Relaxed structures: amorphous SiO2/HfO2 with an oxide layer of 50% Eu and 50% Ta

Each slab has the added oxide between SiO2 below and HfO2 above. Learned potentials melted, quenched and relaxed it. DFT then relaxed only its middle, for up to 12 steps.

A slab (Eu4Hf24O112Si24Ta4), relaxed in r2SCAN:
168
Lattice="10.5 0 0 0 10.5 0 0 0 30" pbc="T T F"
O 3.967 4.629 5.332
O 3.258 1.998 5.567
O 1.226 3.705 5.623
O 4.621 7.228 5.665
Si 2.859 3.557 5.927
O 6.643 5.344 5.995
Si 5.016 5.669 6.079
O 6.356 9.007 6.329
O 9.648 1.973 6.395
O 9.304 4.615 6.375
O 8.404 7.239 6.433
O 3.869 9.921 6.384
Si 10.417 3.417 6.606
Si 4.815 8.59 6.599
O 8.76 9.915 6.556
Si 3.644 0.997 6.814
Si 8.084 5.656 6.76
Si 7.81 8.662 6.961
Si 8.967 0.831 7.344
O 5.014 1.647 7.403
O 2.965 3.715 7.538
O 4.716 5.544 7.657
O 7.546 1.38 7.902
O 2.458 1.23 7.956
O 0.539 3.223 8.124
O 4.599 8.04 8.128
O 2.336 6.853 8.312
O 8.011 5.58 8.388
Si 6.07 1.26 8.55
Si 2.073 2.758 8.491
O 9.85 0.458 8.639
Si 3.93 6.607 8.555
O 7.625 8.585 8.594
O 5.637 10.237 8.918
O 10.43 6.488 9.112
O 0.984 8.976 9.204
Si 1.202 7.391 9.329
Si 9.047 5.729 9.679
Si 6.685 9.286 9.71
Si 0.302 10.321 9.742
O 5.991 2.155 9.856
O 2.626 3.292 9.951
O 1.359 0.969 10.248
O 4.079 6.379 10.163
O 9.611 4.368 10.43
O 7.563 10.31 10.638
O 6.148 8.153 10.705
O 8.109 6.381 10.833
O 1.619 7.077 10.844
O 10.037 9.894 11.1
Si 6.168 2.539 11.405
Si 3.24 3.612 11.43
Si 3.041 6.603 11.404
O 7.687 3.111 11.586
O 4.843 3.489 11.589
Si 1.29 1.398 11.832
Si 9.279 3.46 11.751
Si 7.134 7.324 11.752
Si 8.602 9.875 11.82
O 10.331 2.178 11.898
O 2.853 5.101 12.03
O 2.381 2.538 12.361
O 3.305 7.881 12.431
O 8.209 8.412 12.35
O 6.02 1.375 12.534
O 1.771 0.007 12.562
O 6.203 6.799 12.923
O 8.543 0.357 13.098
O 9.541 4.243 13.17
Si 2.197 9.033 13.178
O 0.807 8.214 13.425
Ta 7.053 1 14.133
O 7.592 2.852 14.335
O 4.326 4.234 14.404
Eu 4.949 8.017 14.37
O 3.016 9.191 14.519
O 6.264 9.807 14.66
Eu 2.287 3.798 14.987
Ta 9.182 4.087 15.062
Ta 0.085 8.289 15.212
Hf 5.861 3.672 15.344
O 5.605 1.686 15.443
O 9.041 7.356 15.377
O 0.289 5.05 15.541
O 7.54 4.91 15.637
O 10.211 10.017 15.66
O 2.344 1.89 15.889
O 9.826 2.551 15.855
O 7.908 0.768 16.097
O 5.289 6.706 16.129
O 1.204 7.586 16.532
O 4.346 9.903 16.641
Ta 6.152 10.431 16.748
O 2.582 5.1 16.85
Eu 7.539 6.77 16.948
Hf 9.669 0.872 17.108
Hf 2.871 0.615 17.211
O 5.089 3.994 17.16
O 7.023 8.912 17.223
Hf 0.806 5.817 17.529
Hf 4.304 5.883 17.636
O 9.26 4.985 17.736
O 1.041 10.462 17.793
O 5.914 1.122 18.244
O 3.34 1.974 18.63
O 9.825 2.552 18.64
O 6.154 6.309 18.658
O 2.943 7.1 18.695
O 10.426 7.38 18.731
O 7.202 3.393 18.838
O 9.023 0.183 18.918
Hf 5.178 3.009 18.938
Si 8.781 3.83 18.875
Hf 1.487 8.801 19.139
O 3.193 9.907 19.172
O 4.147 4.699 19.506
O 1.197 5.209 19.5
O 6.364 9.003 19.915
Eu 6.867 0.519 20.23
Hf 10.14 1.21 20.323
O 9.04 4.609 20.265
Hf 2.94 0.957 20.413
Hf 2.94 6.016 20.436
Hf 10.086 6.255 20.447
Hf 6.469 7.204 20.369
O 1.029 10.152 20.488
O 4.828 1.92 20.765
O 1.393 2.168 20.865
O 8.43 7.326 20.918
O 1.395 7.407 20.91
O 8.446 1.906 21.001
O 4.588 7.158 20.984
O 3.088 0.847 22.557
O 6.585 0.849 22.555
O 10.084 0.847 22.552
O 3.088 6.097 22.555
O 6.581 6.098 22.557
O 10.086 6.096 22.553
O 3.089 3.374 22.748
O 6.583 3.375 22.75
O 10.088 3.372 22.748
O 3.089 8.624 22.749
O 6.584 8.626 22.747
O 10.086 8.624 22.748
Hf 1.338 2.258 23.035
Hf 4.836 2.257 23.04
Hf 8.335 2.258 23.037
Hf 1.336 7.51 23.034
Hf 4.837 7.507 23.038
Hf 8.335 7.509 23.037
Hf 3.088 4.844 24.139
Hf 6.585 4.843 24.141
Hf 10.088 4.844 24.136
Hf 3.089 10.093 24.14
Hf 6.587 10.095 24.139
Hf 10.087 10.097 24.137
O 1.333 0.89 24.509
O 4.84 0.888 24.515
O 8.338 0.888 24.512
O 1.334 6.138 24.506
O 4.836 6.137 24.513
O 8.338 6.135 24.507
O 1.339 3.696 24.563
O 4.835 3.694 24.57
O 8.336 3.694 24.563
O 1.339 8.948 24.561
O 4.837 8.945 24.566
O 8.335 8.946 24.563

A slab (Eu4Hf24O112Si24Ta4), relaxed in r2SCAN:
168
Lattice="10.5 0 0 0 10.5 0 0 0 30" pbc="T T F"
O 2.502 4.258 5.274
O 5.231 5.897 5.497
O 10.445 3.09 5.693
Si 3.899 4.96 5.924
O 7.493 2.953 6.118
O 7.966 6.501 6.153
Si 1.437 3.488 6.287
O 4.702 3.563 6.252
Si 9.06 3.06 6.633
Si 6.396 6.218 6.64
O 0.376 6.528 6.666
O 3.147 6.063 6.897
O 2.119 2.193 6.952
Si 6.14 3.351 7.001
Si 9.309 6.097 7.036
O 9.16 4.525 7.278
O 5.918 7.503 7.496
O 1.319 4.409 7.647
O 6.425 4.864 7.578
Si 1.668 5.991 7.587
O 9.197 1.808 7.667
O 5.834 2.175 8.07
O 5.696 10.062 8.235
O 3.481 0.656 8.316
Si 2.323 1.757 8.504
O 9.209 6.753 8.484
Si 5.029 0.92 8.735
Si 6.169 8.598 8.656
O 7.749 8.847 8.847
O 0.892 1.212 9.025
Si 9.854 1.72 9.149
O 1.892 6.64 9.066
Si 8.698 7.767 9.589
O 2.904 2.631 9.796
O 9.052 0.62 9.998
O 9.807 3.147 9.96
O 5.607 7.968 10.066
O 5.098 1.334 10.309
O 9.834 8.589 10.389
Si 2.05 6.064 10.53
O 3.481 5.381 10.566
O 7.904 6.905 10.713
O 0.834 5.064 10.97
Si 3.881 2.138 11.056
Si 9.42 10.014 11.12
Si 0.066 3.628 11.317
Si 6.393 7.173 11.282
O 5.833 5.682 11.601
O 1.932 7.267 11.615
O 0.927 2.447 11.939
O 4.317 3.451 11.94
Si 4.367 5.084 11.894
O 3.307 0.98 12.047
O 0.206 10.416 11.972
O 8.127 9.857 12.069
O 9.668 4.21 12.572
O 6.396 8.06 12.626
O 3.711 6.086 13.043
Eu 10.403 6.464 13.005
Si 2.826 7.486 13.028
O 3.622 8.904 12.963
Si 7.695 8.828 13.286
Si 3.467 10.495 13.337
Ta 0.495 1.132 13.434
O 8.866 7.747 13.464
O 9.129 1.909 13.693
O 2.049 0.153 14.127
O 1.603 7.529 14.064
Si 9.636 3.55 14.17
O 4.608 0.565 14.321
O 0.643 2.82 14.551
O 5.302 3.627 14.739
O 8.163 3.943 14.728
O 7.462 9.543 14.713
O 10.133 10.422 14.683
O 10.291 5.115 14.81
O 6.641 6.413 15.401
Ta 8.487 0.837 15.566
Ta 6.638 4.598 15.618
Ta 4.797 1.895 15.697
O 6.831 1.683 15.762
Eu 1.031 9.008 15.857
O 3.121 2.552 15.954
O 10.067 7.325 16.267
O 9.473 2.11 16.424
Si 10.335 5.721 16.372
O 2.981 8.13 16.379
Eu 7.659 8.02 16.657
Eu 1.091 2.502 16.895
O 1.27 5.179 16.991
O 8.767 10.088 17.022
O 1.763 0.26 17.14
O 9.016 5.134 17.149
O 5.813 4.37 17.27
O 5.521 8.723 17.291
O 4.849 0.985 17.386
Si 4.039 8.134 17.525
O 4.038 6.768 18.47
O 7.216 6.442 18.756
O 3.594 9.219 18.808
Hf 5.675 10.379 18.813
O 0.114 1.139 18.93
O 7.285 1.066 18.869
O 0.376 3.741 18.862
O 0.198 9.059 18.886
O 7.39 9.053 18.904
O 3.655 4.138 18.965
Hf 1.836 5.199 19.023
O 0.133 6.331 19.037
Hf 1.753 10.359 19.048
Hf 5.557 5.138 19.106
O 7.282 3.92 19.216
Hf 8.906 5.206 19.216
Hf 8.974 10.443 19.19
O 5.213 1.439 20.191
O 2.215 1.49 20.155
Hf 7.117 2.407 20.423
O 2.127 6.688 20.409
Hf 0.202 7.769 20.445
Hf 7.183 7.759 20.429
Hf 0.187 2.547 20.454
Hf 3.704 2.783 20.472
Hf 3.773 7.861 20.458
O 5.429 6.639 20.617
O 8.915 1.434 20.693
O 8.884 6.685 20.689
O 5.482 9.216 20.751
O 5.447 3.928 20.888
O 1.921 3.97 20.891
O 9.194 3.974 20.882
O 1.977 9.186 20.878
O 9.032 9.21 20.882
O 0.237 2.794 22.527
O 3.735 2.794 22.527
O 7.237 2.797 22.526
O 0.238 8.045 22.529
O 3.736 8.045 22.53
O 7.24 8.046 22.529
O 0.241 0.07 22.723
O 3.74 0.07 22.723
O 7.241 0.072 22.72
O 0.243 5.322 22.723
O 3.741 5.321 22.723
O 7.242 5.323 22.721
Hf 1.991 4.206 23.013
Hf 5.492 4.208 23.01
Hf 8.991 4.208 23.011
Hf 1.99 9.457 23.014
Hf 5.49 9.458 23.012
Hf 8.99 9.458 23.013
Hf 0.241 1.543 24.111
Hf 3.741 1.544 24.111
Hf 7.242 1.544 24.109
Hf 0.243 6.793 24.113
Hf 3.743 6.791 24.113
Hf 7.243 6.793 24.112
O 1.992 0.395 24.537
O 5.493 0.396 24.536
O 8.991 0.396 24.536
O 1.987 2.836 24.486
O 5.488 2.838 24.482
O 8.988 2.838 24.482
O 1.994 5.645 24.538
O 5.494 5.646 24.537
O 8.992 5.646 24.536
O 1.988 8.086 24.488
O 5.489 8.087 24.485
O 8.991 8.087 24.486

A slab (Eu4Hf24O112Si24Ta4), relaxed in r2SCAN:
168
Lattice="10.5 0 0 0 10.5 0 0 0 29" pbc="T T F"
O 4.016 4.548 5.149
O 9.2 5.596 5.221
O 5.059 8.904 5.23
O 1.372 5.433 5.268
O 3.246 7.139 5.328
O 6.581 5.103 5.355
O 7.426 7.683 5.394
O 5.934 2.507 5.513
O 7.062 10.428 5.467
O 8.515 2.015 5.616
O 2.529 9.743 5.607
Si 2.9 5.617 5.736
O 0.161 3.307 5.789
Si 5.436 4.038 5.82
Si 7.759 6.128 5.803
O 0.315 0.647 5.919
Si 0.003 4.905 5.942
Si 3.629 8.592 5.9
Si 6.535 8.962 5.896
Si 7.073 1.446 6.046
Si 9.963 1.967 6.319
Si 1.467 10.311 6.692
O 5.168 4.098 7.436
O 2.956 5.472 7.362
O 7.894 6.068 7.414
O 0.84 8.974 7.41
O 10.377 5.223 7.541
O 3.792 8.636 7.536
O 6.391 8.9 7.535
O 7.075 1.338 7.665
O 2.117 0.875 7.766
O 9.82 1.981 7.939
O 5.305 6.587 7.895
O 4.625 1.343 8.244
Si 4.356 5.309 8.16
Si 5.158 8.145 8.277
Si 9.157 5.873 8.394
Si 0.04 8.713 8.807
O 9.439 9.926 8.766
Si 3.133 1.355 8.936
O 9.705 7.303 8.877
Si 6.131 1.621 8.97
Si 9.496 0.976 9.169
O 6.358 3.174 9.433
O 2.699 2.773 9.642
O 8.511 4.961 9.62
O 4.067 5.236 9.7
O 8.069 1.338 9.861
O 5.319 8.298 9.863
O 1.005 8.717 10.059
O 3.28 0.32 10.202
Si 7.299 4.111 10.325
O 0.107 1.149 10.362
O 5.847 0.882 10.539
O 1.399 4.981 10.731
Si 2.285 3.679 10.977
O 6.255 5.088 11.13
Si 4.636 5.255 11.206
Si 4.435 0.38 11.333
O 8.015 3.294 11.546
Eu 1.099 7.076 11.464
Si 5.324 8.064 11.477
O 9.237 7.089 11.75
O 3.669 4.119 11.835
O 4.393 6.755 11.799
O 8.301 9.851 11.795
Ta 7.81 1.207 11.856
Si 0.519 1.376 11.901
O 1.43 2.697 11.995
O 4.696 9.44 12.021
O 6.767 7.833 12.155
Si 8.324 8.291 12.352
O 4.073 1.363 12.546
O 1.19 0.201 12.748
O 9.578 1.623 12.737
Eu 9.036 4.974 12.855
O 2.038 8.215 13.054
O 6.626 1.395 13.194
O 0.582 5.945 13.487
Si 1.795 9.577 13.784
O 8.925 8.427 13.851
O 7.55 5.048 14.288
Ta 4.604 1.502 14.432
O 3.101 10.2 14.575
O 10.192 3.912 14.845
O 5.096 3.324 14.937
Eu 9.712 1.672 15.112
O 0.747 9.545 15.095
Ta 0.813 5.359 15.193
O 5.585 0.441 15.482
O 2.527 4.806 15.574
O 3.191 1.863 15.748
Ta 9.318 8.682 15.709
Hf 6.835 4.114 15.838
O 8.557 10.364 15.793
O 7.937 2.546 15.954
O 8.003 7.503 16.15
O 0.241 6.863 16.272
Hf 2.314 0.04 16.48
O 0.735 1.224 16.678
Hf 3.708 3.606 16.772
Eu 6.927 0.923 17.269
O 6.987 5.344 17.4
O 5.592 3.201 17.474
O 1.935 8.845 17.731
O 9.632 8.912 17.796
O 6.489 9.056 17.817
O 9.829 3.765 17.904
O 2.222 3.096 18.06
Hf 7.415 7.26 18.101
O 3.239 0.454 18.169
O 3.875 5.095 18.166
Hf 0.54 7.44 18.276
Hf 0.352 2.16 18.439
O 9.035 1.071 18.564
O 9.19 6.569 18.859
Hf 5.887 4.599 19.207
O 1.158 5.842 19.206
O 6.074 0.862 19.255
O 6.093 6.552 19.384
Hf 2.417 9.827 19.542
Hf 2.557 4.427 19.556
Hf 9.516 4.737 19.57
Hf 9.531 9.981 19.592
O 0.807 0.608 19.685
Hf 5.921 9.559 19.655
O 7.719 3.911 19.935
O 0.67 8.597 20.025
O 0.661 3.436 20.116
O 7.838 8.845 20.071
O 4.086 8.854 20.105
O 4.307 3.614 20.16
O 2.479 4.72 21.732
O 5.981 4.721 21.731
O 9.479 4.72 21.73
O 2.478 9.972 21.744
O 5.981 9.971 21.741
O 9.477 9.972 21.746
O 2.479 2.191 21.931
O 5.977 2.192 21.932
O 9.478 2.193 21.932
O 2.479 7.446 21.936
O 5.978 7.445 21.935
O 9.479 7.445 21.936
Hf 0.729 3.306 22.213
Hf 4.228 3.305 22.215
Hf 7.727 3.307 22.213
Hf 0.729 8.56 22.228
Hf 4.23 8.558 22.226
Hf 7.729 8.559 22.227
Hf 2.478 0.723 23.326
Hf 5.978 0.721 23.325
Hf 9.477 0.724 23.327
Hf 2.478 5.968 23.318
Hf 5.978 5.968 23.318
Hf 9.478 5.966 23.318
O 0.729 1.868 23.743
O 4.227 1.866 23.746
O 7.726 1.868 23.744
O 0.728 4.672 23.688
O 4.23 4.671 23.688
O 7.731 4.673 23.688
O 0.729 7.112 23.747
O 4.227 7.112 23.748
O 7.726 7.113 23.747
O 0.73 9.926 23.703
O 4.233 9.924 23.7
O 7.727 9.925 23.702

A slab (Eu4Hf24O112Si24Ta4), relaxed in r2SCAN:
168
Lattice="10.5 0 0 0 10.5 0 0 0 30" pbc="T T F"
O 6.726 3.791 5.345
O 4.233 2.712 5.415
O 1.91 1.123 5.804
O 9.252 4.657 5.841
Si 5.255 3.833 6.03
O 4.84 5.424 6.008
O 0.233 6.815 6.158
O 0.331 9.541 6.18
Si 3.357 1.663 6.331
Si 7.985 3.82 6.373
O 4.16 0.255 6.559
O 8.543 8.26 6.633
O 8.288 2.269 6.691
Si 10.364 5.351 6.796
Si 10.164 8.204 6.793
Si 1.011 0.326 6.906
O 1.026 4.237 6.939
O 6.202 9.382 7.032
O 4.175 7.852 7.165
Si 4.406 6.244 7.374
Si 4.647 9.438 7.412
O 10.489 1.35 7.611
O 2.946 2.609 7.612
O 5.408 3.419 7.626
Si 7.622 9.087 7.686
O 7.623 4.59 7.763
O 3.037 5.492 7.765
Si 8.918 1.454 7.929
Si 2.288 4.052 7.94
O 8.337 10.475 8.023
O 1.908 10.267 8.13
O 9.9 5.67 8.328
O 10.433 8.205 8.407
Si 6.268 4.406 8.616
O 5.475 5.844 8.583
O 4.267 9.809 8.953
O 7.386 8.302 9.071
O 8.599 2.178 9.327
Si 10.288 6.881 9.334
O 1.782 4.023 9.485
Si 2.835 10.428 9.468
O 2.803 1.462 10.112
O 6.154 3.986 10.139
O 1.211 6.481 10.057
Si 8.284 8.611 10.392
O 9.275 7.342 10.526
O 8.973 10.109 10.529
Si 8.269 1.144 10.627
Si 2.026 5.157 10.635
O 3.661 5.168 10.826
O 6.714 0.597 10.878
O 2.296 9.848 10.939
Si 5.09 4.499 11.32
Si 2.179 0.912 11.552
O 7.203 8.475 11.614
O 8.761 2.015 11.892
O 0.651 1.233 11.961
O 4.837 3.035 11.994
Si 6.54 9.945 12.042
O 1.373 4.82 12.072
O 5.883 5.482 12.269
O 5.056 9.604 12.577
O 2.983 1.484 12.835
Si 10.033 1.933 12.909
O 9.481 5.644 13.064
O 7.505 10.363 13.246
Si 4.299 2.319 13.31
Eu 7.512 6.42 13.291
Si 0.369 4.906 13.374
O 10.461 3.309 13.618
O 5.202 1.171 14.039
Si 4.793 10.094 14.128
O 9.602 1.101 14.24
O 4.27 3.481 14.448
Ta 8.72 9.762 14.611
O 1.106 5.398 14.721
O 8.061 8.001 14.799
O 0.021 9.203 14.805
O 3.337 9.804 14.784
O 6.511 5.651 15.198
O 5.624 9.209 15.241
Ta 5.732 4.027 15.598
O 7.176 2.913 15.801
Eu 9.227 2.199 16.28
O 8.179 10.256 16.278
Ta 4.035 9.115 16.537
O 2.301 8.172 16.562
Hf 0.609 9.179 16.667
Eu 1.328 5.892 16.794
Eu 7.335 8.058 16.992
O 10.185 7.5 17.138
O 4.499 0.302 17.159
O 0.054 0.533 17.205
O 10.305 3.998 17.248
O 4.832 4.145 17.192
O 5.075 7.621 17.171
O 3.037 6.036 18.638
O 8.14 6.529 18.602
O 8.882 2.186 18.711
O 3.523 9.146 18.791
O 6.093 2.17 18.947
O 0.797 9.176 18.913
O 6.116 9.196 18.925
O 8.779 9.242 18.857
O 3.593 2.164 18.97
O 0.834 2.221 19.097
Ta 10.154 3.766 19.145
O 0.419 5.661 19.069
Hf 10.073 0.436 19.223
Hf 4.765 0.465 19.167
Hf 4.817 3.814 19.188
O 5.708 5.679 19.164
Hf 4.642 7.404 19.23
Hf 9.862 7.517 19.281
O 8.564 4.143 20.214
Hf 7.428 2.232 20.4
Hf 2.081 5.765 20.409
Hf 7.304 5.862 20.378
Hf 2.191 9.18 20.443
Hf 2.281 2.201 20.493
O 3.291 4.074 20.549
Hf 7.417 9.265 20.466
O 8.573 0.529 20.626
O 3.333 0.383 20.66
O 3.294 7.45 20.762
O 8.566 7.514 20.84
O 0.82 0.414 20.874
O 6.067 0.479 20.878
O 6.111 3.89 20.89
O 0.776 3.958 20.864
O 0.777 7.486 20.866
O 6.015 7.528 20.875
O 1.954 2.23 22.546
O 7.204 2.232 22.545
O 1.952 5.72 22.547
O 7.203 5.722 22.547
O 1.95 9.221 22.544
O 7.2 9.226 22.542
O 4.677 2.223 22.746
O 9.925 2.224 22.74
O 4.674 5.72 22.747
O 9.924 5.723 22.743
O 4.672 9.219 22.74
O 9.923 9.224 22.734
Hf 0.538 0.474 23.026
Hf 5.786 0.47 23.027
Hf 0.541 3.973 23.03
Hf 5.791 3.972 23.034
Hf 0.537 7.473 23.026
Hf 5.786 7.47 23.03
Hf 3.202 2.22 24.133
Hf 8.452 2.222 24.13
Hf 3.201 5.718 24.135
Hf 8.452 5.723 24.133
Hf 3.199 9.216 24.131
Hf 8.451 9.223 24.126
O 1.904 0.474 24.5
O 7.155 0.476 24.499
O 1.907 3.973 24.508
O 7.158 3.976 24.509
O 1.904 7.47 24.502
O 7.156 7.477 24.501
O 4.344 0.465 24.553
O 9.596 0.47 24.551
O 4.35 3.968 24.559
O 9.6 3.971 24.553
O 4.345 7.47 24.558
O 9.597 7.476 24.552

A slab (Eu4Hf24O112Si24Ta4), relaxed in r2SCAN:
168
Lattice="10.5 0 0 0 10.5 0 0 0 30" pbc="T T F"
O 2.177 1.953 5.159
O 4.917 3.121 5.421
O 10.025 1.533 5.577
O 7.594 2.522 5.673
O 1.139 9.95 5.679
O 7.888 10.375 5.806
Si 1.027 1.058 5.937
Si 3.613 2.255 5.932
O 4.228 0.771 6.106
Si 8.544 1.323 6.222
O 7.317 7.693 6.203
Si 6.32 3.353 6.258
O 6.665 4.953 6.265
O 0.892 7.412 6.418
O 9.104 5.886 6.539
O 3.289 8.769 6.557
Si 1.653 8.799 6.726
O 0.946 4.78 6.76
Si 7.544 6.204 6.846
Si 7.343 9.203 6.806
Si 0.102 6.146 7.067
Si 4.272 9.977 7.075
O 3.107 3.1 7.232
O 5.803 9.532 7.198
O 1.308 1.248 7.543
O 6.145 2.661 7.736
Si 2.081 4.221 7.767
O 8.712 1.345 7.866
O 3.034 5.487 8.123
O 8.376 9.32 8.086
O 1.35 9.315 8.268
O 7.179 6.339 8.424
O 3.615 0.023 8.46
O 10.498 6.438 8.647
Si 2.012 0.276 8.654
Si 8.544 0.18 8.99
O 1.209 4.009 9.146
Si 5.699 2.887 9.258
O 4.867 4.215 9.386
O 9.134 4.437 9.481
Si 3.914 5.516 9.511
O 4.959 6.767 9.599
Si 0.105 5.135 9.682
O 7.19 0.291 9.891
Si 6.547 6.633 9.861
O 4.967 1.667 10.025
O 9.719 0.36 10.06
O 7.087 2.972 10.077
O 1.765 0.687 10.169
Si 8.019 4.148 10.574
O 7.021 7.936 10.702
Si 5.94 0.671 10.847
O 3.167 5.445 10.903
O 7.009 5.416 10.899
Si 0.473 0.284 11.06
O 0.279 5.484 11.222
O 5.183 9.767 11.223
O 0.504 9.265 11.608
Si 6.159 8.635 11.883
O 8.712 3.63 11.952
O 0.556 1.292 12.335
O 6.314 1.29 12.329
Eu 1.931 5.423 12.611
O 5.222 7.574 12.681
O 7.09 9.423 12.986
O 1.928 7.561 13.052
Si 0.854 8.77 13.114
O 8.216 5.972 13.611
Si 6.556 0.346 13.656
Ta 8.846 4.305 13.676
Eu 5.899 5.675 13.662
O 1.942 9.973 13.67
Si 1.319 1.031 13.783
O 2.596 2.003 13.99
O 3.869 4.696 14.023
O 10.099 8.709 14.081
O 7.08 3.724 14.239
O 0.297 4.484 14.182
Eu 3.744 8.559 14.21
O 5.18 10.482 14.489
O 7.609 1.002 14.713
O 0.204 0.999 14.912
Hf 3.554 3.243 15.246
O 5.539 6.971 15.424
O 9.215 3.251 15.537
O 5.352 2.345 15.689
O 2.601 7.285 15.692
Eu 9.429 9.958 15.717
Si 0.225 3.953 15.758
Ta 7.274 2.744 16.032
O 1.55 3.098 16.088
O 6.825 9.369 16.354
O 4.044 9.227 16.466
Hf 5.338 0.43 16.634
O 0.079 5.111 16.823
O 0.672 9.03 16.799
O 7.121 4.31 16.979
Ta 5.685 8.005 16.964
O 3.662 3.998 17.104
Ta 2.26 8.262 17.224
O 7.114 1.398 17.4
O 3.697 1.175 17.653
O 0.463 1.316 17.95
Hf 2.102 2.381 18.034
O 4.207 7.267 18.166
O 6.704 7.186 18.3
O 1.769 6.844 18.513
O 5.523 9.863 18.524
Hf 3.665 5.312 18.616
O 9.137 6.71 18.703
Hf 0.12 5.264 18.834
Hf 7.466 5.266 18.774
O 1.898 4.164 18.999
O 2.313 9.459 18.953
O 8.947 9.673 19.022
O 9.051 4.162 19.177
O 5.495 4.966 19.184
Hf 0.079 0.306 19.622
Hf 3.892 0.202 19.701
Hf 7.267 0.327 19.661
O 2.195 1.544 19.891
O 5.547 1.492 19.942
O 8.964 1.504 19.963
Hf 5.528 7.53 20.234
Hf 8.949 7.903 20.271
Hf 2.051 7.812 20.387
O 3.625 6.208 20.521
O 0.294 8.838 20.532
O 7.068 8.877 20.507
O 0.424 6.223 20.592
O 7.329 6.268 20.589
O 4.002 8.809 20.628
O 0.309 3.488 21.424
O 3.802 3.493 21.413
O 7.288 3.502 21.404
O 0.329 0.95 21.627
O 3.788 0.924 21.658
O 7.28 0.929 21.661
Hf 5.549 2.495 21.826
Hf 9.043 2.517 21.82
Hf 2.056 2.514 21.854
O 5.537 6.957 22.247
O 2.035 6.958 22.253
O 9.049 6.954 22.251
Hf 3.806 5.424 22.449
Hf 7.311 5.421 22.449
Hf 0.306 5.42 22.451
O 2.055 4.435 22.948
O 5.556 4.438 22.946
O 2.04 9.528 22.929
O 5.545 9.53 22.917
O 9.04 9.524 22.932
O 9.055 4.431 22.956
Hf 0.285 0.127 23.476
Hf 3.787 0.13 23.466
Hf 7.288 0.129 23.478
O 2.045 1.465 23.631
O 5.544 1.465 23.634
O 9.046 1.461 23.649
Hf 2.042 7.861 24.058
Hf 5.543 7.865 24.053
Hf 9.046 7.857 24.059
O 0.296 6.606 24.196
O 3.796 6.61 24.19
O 7.296 6.612 24.187
O 0.292 9.047 24.778
O 7.285 9.05 24.778
O 3.798 9.052 24.769
